Relaxed surfaces of NBe4C3BSi3 (P3m1)

Miller indices refer to the conventional cell with roughly a = 3.1 Å, c = 12.6 Å. A slab's termination, or an adsorbate's site, needn't be the most stable one. Unless it was free, the lattice is the bulk crystal's, which may come from another functional.

A (0001) slab (1 B, 4 Be, 3 C, 1 N and 3 Si atoms), relaxed in r2SCAN with the first 3 atoms held:
12
Lattice="3.0968 0 0 -1.5484 2.6819 0 0 0 24.9567" pbc="T T F"
Si 0 0 10.924
C 0 0 12.822
Si 0 1.788 13.439
Be 0 0 6.977
C 0 1.788 7.436
Be 1.548 0.894 8.063
Be 0 1.788 9.355
B 1.548 0.894 10.092
C 0 1.788 15.332
Si 0 0 15.967
N 0 0 17.727
Be 0 1.788 17.905

A (11-20) slab (7 B, 28 Be, 21 C, 7 N and 21 Si atoms), relaxed in r2SCAN:
84
Lattice="5.3638 0 0 0 12.5374 0 0 0 23.0104" pbc="T T F"
B 0.851 4.78 6.696
Be 4.464 4.041 6.776
Si 2.466 5.781 6.815
C 2.678 7.595 6.83
C 4.453 10.108 6.945
Be 2.834 1.632 7.037
C 4.472 2.232 7.009
Be 0.727 2.894 6.991
Si 4.257 8.351 7.095
Si 2.876 10.876 7.142
N 2.797 12.535 7.101
Be 4.435 0.48 7.181
Si 5.357 5.726 8.235
B 3.55 4.907 8.3
Si 1.798 8.235 8.317
C 1.791 2.271 8.408
Be 1.786 4.116 8.352
C 0.016 7.619 8.375
C 1.778 10.143 8.42
Si 0.017 10.759 8.407
Be 1.786 0.381 8.496
Be 0.025 1.688 8.518
Be 3.598 2.932 8.451
N 0.042 12.512 8.485
Be 4.481 4.179 9.939
B 0.881 4.931 9.91
Si 2.665 5.767 9.899
C 2.673 7.651 9.937
Be 4.481 0.357 10.014
Be 2.711 1.677 9.993
C 4.481 2.307 9.996
Be 0.909 2.943 9.979
Si 4.472 8.241 9.956
C 4.487 10.147 9.972
Si 2.702 10.763 9.99
N 2.694 12.517 10.014
Be 1.795 0.365 11.505
Be 0.014 1.698 11.505
C 1.8 2.31 11.505
Be 3.604 2.938 11.505
Be 1.794 4.183 11.505
B 3.565 4.945 11.505
Si 0.01 5.748 11.505
C 0.008 7.632 11.505
Si 1.799 8.237 11.505
C 1.79 10.138 11.505
Si 0.01 10.76 11.505
N 0.012 12.52 11.505
Be 4.481 0.357 12.996
Be 2.711 1.677 13.017
C 4.481 2.307 13.014
Be 0.909 2.943 13.032
C 4.487 10.147 13.038
Si 2.702 10.763 13.02
N 2.694 12.517 12.996
Be 4.481 4.179 13.072
B 0.881 4.931 13.1
Si 2.665 5.767 13.111
C 2.673 7.651 13.073
Si 4.472 8.241 13.054
Be 1.786 0.381 14.515
Be 0.025 1.688 14.492
N 0.042 12.512 14.526
C 1.791 2.271 14.602
Be 3.598 2.932 14.559
C 0.016 7.619 14.635
C 1.778 10.143 14.591
Si 0.017 10.759 14.604
Be 1.786 4.116 14.658
B 3.55 4.907 14.711
Si 1.798 8.235 14.694
Si 5.357 5.726 14.776
Be 4.435 0.48 15.83
Si 4.257 8.351 15.915
Si 2.876 10.876 15.868
N 2.797 12.535 15.91
Be 2.834 1.632 15.974
C 4.472 2.232 16.002
Be 0.727 2.894 16.02
C 4.453 10.108 16.066
Be 4.464 4.041 16.235
Si 2.466 5.781 16.195
C 2.678 7.595 16.18
B 0.851 4.78 16.314

A (01-11) slab (4 B, 16 Be, 12 C, 4 N and 12 Si atoms), relaxed in r2SCAN with the first 22 atoms held:
48
Lattice="3.0968 0 0 -1.5484 12.821 0 0 0 23.7082" pbc="T T F"
N 1.548 0.544 9.836
Be 0 4.808 9.838
C 0 2.985 10.228
Si 0 11.656 10.202
Be 0 1.113 10.629
B 1.548 5.741 10.553
C 0 8.589 10.858
Be 1.548 3.772 10.974
C 1.548 11.238 11.206
Si 0 6.733 11.255
Si 1.548 9.38 11.603
Be 0 2.759 12.105
N 0 1.105 12.459
Be 1.548 5.369 12.461
Si 1.548 12.217 12.824
C 1.548 3.546 12.851
B 0 6.302 13.176
Be 1.548 1.674 13.251
C 1.548 9.15 13.481
Be 0 4.333 13.597
C 0 11.799 13.828
Si 1.548 7.294 13.878
Be 0 1.613 7.061
Be 1.548 4.144 7.231
N 0 0.004 7.401
C 1.548 2.386 7.62
B 0 5.095 7.843
Si 1.548 11.214 7.811
Be 1.548 0.576 8.054
Be 0 3.239 8.34
Si 1.548 6.209 8.334
C 1.548 8.026 8.284
C 0 10.625 8.589
Si 0 8.723 8.912
Be 1.548 2.209 9.496
Si 0 9.948 14.197
Be 1.548 3.336 14.672
N 1.548 1.658 15.068
Be 0 5.917 15.173
Be 0 2.247 15.548
C 0 4.049 15.466
Si 0 12.751 15.486
B 1.548 6.789 15.928
Be 1.548 4.812 16.083
C 0 9.636 16.185
C 1.548 12.289 16.337
Si 0 7.757 16.601
Si 1.548 10.568 16.56

A (10-10) slab (4 B, 16 Be, 12 C, 4 N and 12 Si atoms), relaxed in r2SCAN with the first 17 atoms held:
48
Lattice="3.0968 0 0 0 12.5374 0 0 0 23.5536" pbc="T T F"
Be 0 0.373 10.436
C 0 2.288 10.436
Be 0 4.152 10.436
Si 0 8.254 10.436
C 0 10.154 10.436
Be 1.548 2.901 11.33
B 1.548 4.915 11.33
Be 0 1.674 12.224
Si 0 5.738 12.224
C 0 7.636 12.224
Si 0 10.773 12.224
N 0 12.52 12.224
Be 1.548 0.373 13.118
C 1.548 2.288 13.118
Be 1.548 4.152 13.118
Si 1.548 8.254 13.118
C 1.548 10.154 13.118
Si 0 5.792 6.738
C 0 7.589 6.931
Be 0 1.64 7.059
Si 0 10.873 7.143
N 0 12.532 7.092
Be 1.548 4.137 7.634
Si 1.548 8.181 7.669
Be 1.548 0.41 7.83
C 1.548 2.289 7.763
C 1.548 10.114 7.755
Be 0 2.943 8.648
B 0 4.898 8.587
Si 1.548 5.764 9.475
Be 1.548 1.696 9.566
C 1.548 7.652 9.554
Si 1.548 10.781 9.593
N 1.548 12.52 9.602
Be 0 2.914 14.006
B 0 4.908 14.079
Be 1.548 1.686 14.857
Si 1.548 10.748 14.935
N 1.548 12.509 14.852
C 1.548 7.597 14.981
Si 1.548 5.699 15.076
Be 0 0.432 15.463
Si 0 8.409 15.572
C 0 10.139 15.683
C 0 2.177 15.77
Be 0 4.021 15.977
Be 1.548 2.792 16.569
B 1.548 4.715 16.75
